Relaxed structures: In0.375Ga0.625As0.4375Sb0.5625/Al0.25Ga0.75As0.5Sb0.5 on InAs0.875P0.125(001)

Each layer is strained to the substrate's lattice, and an alloy is one quasirandom cell.

Bulk In0.375Ga0.625As0.4375Sb0.5625, strained in its (001) plane (7 As, 10 Ga, 6 In and 9 Sb atoms), relaxed in r2SCAN+rVV10:
32
Lattice="8.5716 0 0 0 8.5716 0 0 0 12.151" pbc="T T T"
In 0.045 0.104 0.571
Ga 4.241 0.137 0.612
Ga 4.352 4.17 0.698
Ga 8.499 4.181 0.671
As 6.439 4.199 2.022
Sb 6.345 0.04 2.137
Sb 2.125 4.233 2.21
Sb 2.222 0.053 2.318
In 6.389 6.267 3.615
In 6.494 2.264 3.779
Ga 2.18 6.393 3.754
Ga 2.081 2.183 3.885
As 0.063 2.192 5.298
Sb 0.042 6.409 5.269
Sb 4.233 2.264 5.397
Sb 4.242 6.287 5.393
In 8.495 0.106 6.884
In 4.376 0.003 6.971
In 0.019 4.21 6.987
Ga 4.267 4.255 7.072
As 2.233 4.237 8.479
As 6.337 4.257 8.452
Sb 2.127 0.032 8.584
As 6.454 0.047 8.561
Ga 2.168 6.28 9.849
Ga 6.404 6.406 9.777
Ga 6.397 2.19 9.917
Ga 2.173 2.279 10
As 8.559 2.286 11.25
Sb 8.558 6.297 11.272
As 4.292 2.186 11.353
Sb 4.294 6.412 11.382

Bulk Al0.25Ga0.75As0.5Sb0.5, strained in its (001) plane (4 Al, 8 As, 12 Ga and 8 Sb atoms), relaxed in r2SCAN+rVV10:
32
Lattice="8.5716 0 0 0 8.5716 0 0 0 11.4395" pbc="T T T"
Ga 4.291 4.294 0.519
Ga 8.569 4.415 0.607
Ga 4.378 8.556 0.614
Al 8.451 8.45 0.7
Sb 2.175 4.327 2.098
Sb 6.401 4.317 2.093
Sb 2.169 8.541 2.101
As 6.389 8.516 2.079
Al 6.42 2.005 3.455
Ga 2.145 2.147 3.583
Ga 6.325 6.529 3.578
Ga 2.275 6.439 3.684
Sb 4.316 2.123 5.059
Sb 8.536 2.112 5.061
As 4.334 6.467 5.067
Sb 8.552 6.457 5.053
Ga 4.395 4.403 6.447
Ga 8.449 4.295 6.544
Ga 4.295 8.472 6.539
Ga 8.57 8.562 6.633
Sb 2.17 4.311 7.91
As 6.387 4.321 7.929
As 2.177 8.534 7.922
As 6.399 8.548 7.925
Al 6.319 2.142 9.205
Al 2.268 2.021 9.299
Ga 6.41 6.444 9.293
Ga 2.149 6.525 9.369
As 4.324 2.109 10.669
Sb 8.549 2.126 10.676
As 4.305 6.457 10.666
As 8.54 6.466 10.657

A superlattice of the two layers (6 Al, 19 As, 33 Ga, 9 In and 29 Sb atoms), relaxed in r2SCAN:
96
Lattice="8.5716 0 0 0 8.5716 0 0 0 35.3887" pbc="T T T"
Ga 4.346 4.345 0.714
Ga 8.506 4.296 0.743
Ga 4.234 8.505 0.699
In 0.065 8.543 0.788
As 6.427 4.279 2.057
Sb 6.317 8.563 2.243
Sb 2.138 4.294 2.257
Sb 2.265 8.562 2.446
In 6.387 6.259 3.744
In 6.474 2.293 3.768
Ga 2.103 2.2 3.894
Ga 2.186 6.369 3.885
As 0.059 2.204 5.28
Sb 4.239 2.283 5.418
Sb 0.045 6.409 5.362
Sb 4.244 6.278 5.494
In 8.498 0.139 6.906
In 4.378 0.028 6.997
In 0.018 4.188 7.015
Ga 4.271 4.239 7.12
As 2.233 4.227 8.493
As 6.339 4.245 8.468
Sb 2.128 0.041 8.6
As 6.456 0.059 8.575
Ga 2.171 6.276 9.847
Ga 6.399 6.402 9.767
Ga 6.395 2.194 9.92
Ga 2.174 2.283 10.004
As 8.558 2.305 11.221
Sb 8.554 6.28 11.247
As 4.293 2.198 11.34
Sb 4.295 6.412 11.379
In 0.043 0.108 12.629
Ga 4.239 0.154 12.731
Ga 4.355 4.166 12.843
Ga 8.498 4.176 12.808
Sb 6.369 0.054 14.203
As 6.446 4.183 14.163
Sb 2.121 4.221 14.345
Sb 2.189 0.067 14.379
In 6.416 6.299 15.675
Ga 2.159 6.427 15.802
In 6.528 2.225 15.897
Ga 2.044 2.147 15.993
Sb 0.051 6.435 17.349
Sb 4.226 2.163 17.449
Sb 4.238 6.412 17.387
As 0.063 2.154 17.483
Ga 0.038 4.249 18.832
Al 8.493 0.071 18.861
Ga 4.253 4.3 18.92
Ga 4.353 8.564 18.911
Sb 6.443 4.301 20.342
As 6.429 8.557 20.274
Sb 2.133 4.298 20.429
Sb 2.143 8.564 20.367
Al 6.423 2.004 21.702
Ga 6.379 6.552 21.774
Ga 2.141 2.127 21.886
Ga 2.224 6.452 21.933
As 4.344 6.476 23.237
Sb 4.329 2.119 23.305
Sb 8.522 2.106 23.316
Sb 8.54 6.469 23.314
Ga 4.401 4.42 24.644
Ga 4.303 8.459 24.744
Ga 8.441 4.294 24.772
Ga 8.562 8.566 24.871
Sb 2.174 4.315 26.107
As 6.379 4.325 26.138
As 2.18 8.53 26.115
As 6.395 8.543 26.13
Al 6.317 2.134 27.385
Al 2.266 2.015 27.48
Ga 6.411 6.449 27.483
Ga 2.146 6.53 27.556
As 4.325 2.09 28.827
As 4.308 6.465 28.826
As 8.534 6.469 28.833
Sb 8.544 2.116 28.853
Ga 4.298 4.287 30.058
Ga 8.557 4.416 30.203
Ga 4.381 8.549 30.221
Al 8.439 8.442 30.32
Sb 2.199 4.325 31.616
Sb 6.368 4.31 31.656
Sb 2.171 8.526 31.69
As 6.378 8.507 31.708
Al 6.406 2.026 33.041
Ga 2.156 2.17 33.096
Ga 2.31 6.395 33.227
Ga 6.284 6.487 33.175
Sb 0.004 6.351 34.528
Sb 4.28 2.134 34.619
Sb 8.565 2.202 34.557
As 4.299 6.431 34.701
